Relaxed point defects in TaPd8 (I4/mmm)

Each is one defect in a periodic cell, named by the atoms that it adds and removes. Nearby atoms may have rearranged, and its site needn't be the most stable one. Unless it was free, the lattice is the bulk crystal's, which may come from another functional.

One interstitial He atom (HePd16Ta2), relaxed in r2SCAN with the lattice free:
19
Lattice="-8.5232 0 -4.1211 12.7848 -4.1085 6.1817 8.5806 0 12.2426" pbc="T T T"
Pd 0.05 -2.63 0.068
Pd -1.385 -1.319 1.977
Pd 4.312 -1.404 2.129
Pd 1.377 -1.319 2.15
Pd 2.876 -2.716 4.037
Pd 5.638 -2.716 4.211
Pd 1.397 -1.341 6.043
Pd 7.113 -4.072 6.149
Pd 4.203 -1.404 6.119
Pd 9.925 -4.072 6.22
Ta 12.607 -4.071 6.206
Pd 5.658 -2.694 8.103
Pd 8.465 -2.63 8.18
Pd 10.449 -4.071 10.287
Ta 12.955 -4.071 10.284
Pd 7.176 -1.341 10.327
Pd 11.437 -2.694 12.388
Pd 15.17 -4.071 14.324
He 17.071 -4.071 14.366
